Relaxed structures: Fm-3m Al(110) on R3c BiAlO3(11-20)

4 cells of Al(110) on 1 of BiAlO3(11-20), with [1-10] along [1-10-1]; the film is strained by −3.9% and −4.9% in the plane and +5.1% along its normal. The learned potential PET-MAD placed the film on the substrate, for up to three pairs of terminations. DFT then relaxed up to 6 Å on each side of the interface, with the rest of the substrate held and the rest of the film rigid, and the same atoms of each slab alone.

The interface (Al50Bi14O42), relaxed in r2SCAN+rVV10:
106
Lattice="5.3878 0 0 0.0728 7.5934 0 0 0 46.08" pbc="T T F"
O 2.088 2.393 6.83
O 1.519 5.845 7.01
Bi 0.89 3.89 7.619
O 3.318 0.109 7.685
Bi 0.171 0.002 8.068
Al 3.016 1.836 8.215
Al 2.897 6.042 8.265
O 2.832 4.226 8.531
O 4.528 1.928 9.209
O 4.516 6.167 9.333
O 1.698 6.447 9.538
O 1.822 1.906 9.583
O 0.555 4.067 10.527
Al 0.255 2.152 10.699
Bi 2.764 3.925 10.832
Al 0.34 5.932 10.783
Bi 2.682 0.223 10.968
O 0.401 0.295 11.134
O 1.914 5.855 12.022
O 4.4 2.397 12.075
O 1.726 2.326 12.175
O 4.619 5.865 12.302
O 3.153 0.262 13.276
Bi 0.063 0.044 13.49
Al 3.023 2.116 13.49
Bi 0.099 3.841 13.49
Al 3.06 5.913 13.49
O 3.189 4.058 13.704
O 4.582 2.068 14.679
O 1.712 6.168 14.763
O 4.406 6.168 14.893
O 1.888 2.068 14.977
O 0.495 4.058 15.952
Bi 2.757 0.044 16.166
Al 0.329 2.116 16.166
Bi 2.793 3.841 16.166
Al 0.366 5.913 16.166
O 0.459 0.262 16.38
O 4.37 2.372 17.439
O 1.925 5.865 17.354
O 1.676 2.372 17.568
O 4.619 5.865 17.653
O 3.153 0.262 18.627
Bi 0.063 0.044 18.841
Al 3.023 2.116 18.841
Bi 0.099 3.841 18.841
Al 3.06 5.913 18.841
O 3.189 4.058 19.055
O 4.557 2.031 20.055
O 1.776 6.066 20.203
O 4.454 6.169 20.195
O 1.861 2.091 20.317
O 0.432 4.053 21.243
Bi 2.713 0.204 21.314
Bi 2.701 4.019 21.457
Al 0.276 2.122 21.6
Al 0.28 5.977 21.589
O 0.498 0.262 21.685
O 4.375 2.516 22.942
O 1.643 5.58 22.935
O 4.394 5.6 22.913
O 1.64 2.545 22.953
O 3.003 0.208 23.515
Al 2.994 1.895 23.905
Bi 0.131 4.152 24.105
Al 2.994 6.089 24.079
O 3.216 4.4 24.847
Bi 0.291 7.283 25.461
O 2.914 1.989 25.688
O 2.631 6.778 25.748
Al 2.958 3.663 26.429
Al 2.832 0.549 26.827
Al 5.389 5.498 27.59
Al 0.109 1.455 27.659
Al 1.476 3.565 28.708
Al 4.127 3.513 28.837
Al 1.508 7.304 29.112
Al 4.129 7.352 29.135
Al 0.073 1.727 30.492
Al 2.747 1.766 30.523
Al 0.095 5.333 30.462
Al 2.788 5.312 30.5
Al 1.433 7.324 31.94
Al 4.162 7.331 31.943
Al 1.412 3.542 32.041
Al 4.12 3.539 32.038
Al 0.044 1.639 33.462
Al 2.738 1.639 33.462
Al 0.081 5.435 33.462
Al 2.774 5.435 33.462
Al 1.411 3.536 34.945
Al 4.105 3.536 34.945
Al 1.447 7.333 34.945
Al 4.141 7.333 34.945
Al 0.046 1.64 36.415
Al 2.74 1.64 36.415
Al 0.083 5.437 36.415
Al 2.776 5.437 36.415
Al 1.413 3.538 37.915
Al 4.107 3.538 37.915
Al 1.45 7.334 37.915
Al 4.144 7.334 37.915
Al 0.048 1.639 39.37
Al 2.742 1.639 39.37
Al 0.084 5.436 39.37
Al 2.778 5.436 39.37

The strained slab of Fm-3m Al(110) alone (Al36), relaxed in r2SCAN+rVV10:
36
Lattice="5.3878 0 0 0.0728 7.5934 0 0 0 25.6" pbc="T T F"
Al 0.203 2.244 7.003
Al 2.897 2.244 7.003
Al 0.239 6.04 7.003
Al 2.933 6.04 7.003
Al 1.532 0.345 8.411
Al 4.225 0.346 8.411
Al 1.568 4.142 8.411
Al 4.262 4.142 8.411
Al 0.202 2.244 9.891
Al 2.896 2.244 9.891
Al 0.239 6.041 9.891
Al 2.933 6.041 9.891
Al 1.531 0.346 11.332
Al 4.224 0.346 11.332
Al 1.567 4.142 11.332
Al 4.261 4.142 11.332
Al 0.201 2.244 12.8
Al 2.895 2.244 12.8
Al 0.237 6.041 12.8
Al 2.931 6.041 12.8
Al 1.531 0.345 14.283
Al 4.225 0.345 14.283
Al 1.568 4.142 14.283
Al 4.262 4.142 14.283
Al 0.203 2.245 15.753
Al 2.897 2.245 15.753
Al 0.24 6.042 15.753
Al 2.933 6.042 15.753
Al 1.534 0.346 17.253
Al 4.228 0.346 17.253
Al 1.57 4.143 17.253
Al 4.264 4.143 17.253
Al 0.205 2.245 18.708
Al 2.899 2.245 18.708
Al 0.241 6.041 18.708
Al 2.935 6.041 18.708

The interface (Al50Bi14O42), relaxed in r2SCAN+rVV10:
106
Lattice="5.3878 0 0 0.0728 7.5934 0 0 0 46.08" pbc="T T F"
O 4.513 5.861 6.908
O 1.227 2.212 7.063
Bi 5.332 0.047 7.809
O 3.182 0.384 7.78
Bi 0.197 3.829 8.027
Al 2.711 2.104 8.102
O 3.005 3.985 8.123
Al 3.206 5.832 8.148
O 4.566 2.132 9.142
O 1.723 6.189 9.188
O 4.385 6.183 9.506
O 1.884 2.035 9.689
O 0.515 4.073 10.455
Bi 2.764 0.033 10.702
Al 0.294 2.102 10.693
Al 0.363 5.932 10.704
Bi 2.787 3.825 10.773
O 0.445 0.254 10.951
O 1.926 5.852 11.882
O 4.35 2.374 11.971
O 1.647 2.416 12.169
O 4.619 5.865 12.208
O 3.153 0.262 13.183
Bi 0.063 0.044 13.397
Al 3.023 2.116 13.397
Bi 0.099 3.841 13.397
Al 3.06 5.913 13.397
O 3.189 4.058 13.611
O 4.582 2.068 14.585
O 1.712 6.168 14.67
O 4.406 6.168 14.799
O 1.888 2.068 14.884
O 0.495 4.058 15.858
Bi 2.757 0.044 16.072
Al 0.329 2.116 16.072
Bi 2.793 3.841 16.072
Al 0.366 5.913 16.072
O 0.459 0.262 16.286
O 4.37 2.372 17.345
O 1.925 5.865 17.261
O 1.676 2.372 17.475
O 4.619 5.865 17.559
O 3.153 0.262 18.534
Bi 0.063 0.044 18.748
Al 3.023 2.116 18.748
Bi 0.099 3.841 18.748
Al 3.06 5.913 18.748
O 3.189 4.058 18.962
O 4.585 2.022 19.943
O 1.8 6.111 20.145
O 4.469 6.186 20.078
O 1.903 2.04 20.244
O 0.443 4.05 21.126
Bi 2.693 0.223 21.289
Bi 2.727 3.943 21.387
Al 0.233 2.118 21.543
Al 0.292 5.957 21.459
O 0.517 0.252 21.621
O 4.224 2.413 22.727
O 4.416 5.668 22.746
O 1.61 2.52 22.859
O 1.698 5.488 22.941
O 2.782 0.225 23.801
Al 2.95 1.924 23.885
Al 3.109 6.138 23.86
Bi 0.166 4.184 24.115
O 3.809 5.277 25.208
O 3.005 2.716 25.48
Bi 0.034 0.472 25.752
O 1.287 4.998 25.865
Al 2.867 4.326 26.342
Al 3.364 1.792 27.127
Al 0.647 5.776 27.352
Al 0.751 2.068 27.775
Al 4.642 3.994 28.768
Al 2.146 7.548 28.914
Al 4.723 0.004 28.966
Al 2.06 3.994 28.965
Al 0.711 1.995 30.443
Al 3.416 2.032 30.381
Al 0.722 5.749 30.526
Al 3.438 5.735 30.557
Al 2.036 0.097 31.929
Al 4.731 0.107 31.949
Al 4.759 3.836 31.967
Al 2.062 3.855 31.99
Al 0.698 1.968 33.443
Al 3.392 1.968 33.443
Al 0.735 5.765 33.443
Al 3.429 5.765 33.443
Al 2.029 0.069 34.927
Al 4.722 0.069 34.927
Al 2.065 3.866 34.927
Al 4.759 3.866 34.927
Al 0.7 1.969 36.396
Al 3.394 1.969 36.396
Al 0.737 5.766 36.396
Al 3.431 5.766 36.396
Al 2.031 0.071 37.897
Al 4.725 0.071 37.897
Al 2.067 3.867 37.897
Al 4.761 3.867 37.897
Al 0.702 1.969 39.352
Al 3.396 1.969 39.352
Al 0.739 5.766 39.352
Al 3.432 5.766 39.352

The interface (Al50Bi14O42), relaxed in r2SCAN+rVV10:
106
Lattice="5.3878 0 0 0.0728 7.5934 0 0 0 46.08" pbc="T T F"
O 4.176 2.322 7.055
O 4.414 5.783 7.218
Bi 5.238 3.905 7.952
Bi 5.234 0.099 8.13
O 3.051 0.223 8.118
Al 3.12 2.039 8.517
Al 3.126 5.962 8.556
O 3.176 4.07 8.662
O 4.565 1.868 9.596
O 1.669 6.189 9.575
O 1.837 2.037 9.772
O 4.433 6.305 9.782
O 0.485 4.061 10.783
Al 0.309 2.127 10.992
Al 0.368 5.93 10.997
Bi 2.72 0.138 11.086
Bi 2.724 3.9 11.082
O 0.496 0.266 11.33
O 1.932 5.84 12.204
O 4.388 2.368 12.316
O 1.702 2.361 12.402
O 4.619 5.865 12.512
O 3.153 0.262 13.486
Bi 0.063 0.044 13.7
Al 3.023 2.116 13.7
Bi 0.099 3.841 13.7
Al 3.06 5.913 13.7
O 3.189 4.058 13.914
O 4.582 2.068 14.889
O 1.712 6.168 14.973
O 4.406 6.168 15.103
O 1.888 2.068 15.187
O 0.495 4.058 16.162
Bi 2.757 0.044 16.376
Al 0.329 2.116 16.376
Bi 2.793 3.841 16.376
Al 0.366 5.913 16.376
O 0.459 0.262 16.59
O 4.37 2.372 17.649
O 1.925 5.865 17.564
O 1.676 2.372 17.778
O 4.619 5.865 17.863
O 3.153 0.262 18.837
Bi 0.063 0.044 19.051
Al 3.023 2.116 19.051
Bi 0.099 3.841 19.051
Al 3.06 5.913 19.051
O 3.189 4.058 19.265
O 4.541 2.08 20.31
O 1.697 6.2 20.302
O 1.815 2.009 20.457
O 4.418 6.142 20.476
Bi 2.767 0.172 21.62
O 0.563 4.049 21.551
Al 0.366 2.175 21.735
Al 0.392 5.883 21.741
Bi 2.776 3.918 21.846
O 0.44 0.246 21.937
O 1.998 5.95 22.841
O 1.836 2.131 22.98
O 4.616 2.144 23.208
O 4.779 5.916 23.313
Bi 0.064 0.26 24.084
O 3.271 0.228 24.155
Al 3.112 2.203 24.228
O 3.054 4.032 24.214
Al 3.195 5.84 24.196
Bi 0.401 4.014 25.626
O 3.1 6.063 26.038
O 3.065 1.98 26.063
Al 1.768 5.917 27.249
Al 1.736 2.111 27.285
Al 4.372 2.154 27.3
Al 4.399 5.898 27.286
Al 0.33 0.212 28.616
Al 0.377 4.028 28.794
Al 3.026 0.212 28.912
Al 3.062 4.031 28.886
Al 1.666 2.096 30.288
Al 4.413 2.092 30.291
Al 1.705 5.949 30.303
Al 4.453 5.942 30.307
Al 3.057 4.015 31.737
Al 0.324 0.227 31.798
Al 3.019 0.226 31.791
Al 0.363 4.015 31.799
Al 1.687 2.12 33.263
Al 4.381 2.12 33.263
Al 1.724 5.917 33.263
Al 4.418 5.917 33.263
Al 0.324 0.221 34.746
Al 3.018 0.221 34.746
Al 0.36 4.018 34.746
Al 3.054 4.018 34.746
Al 1.689 2.121 36.216
Al 4.383 2.121 36.216
Al 1.726 5.918 36.216
Al 4.42 5.918 36.216
Al 0.326 0.222 37.716
Al 3.02 0.222 37.716
Al 0.363 4.019 37.716
Al 3.057 4.019 37.716
Al 1.691 2.12 39.171
Al 4.385 2.12 39.171
Al 1.728 5.917 39.171
Al 4.421 5.917 39.171
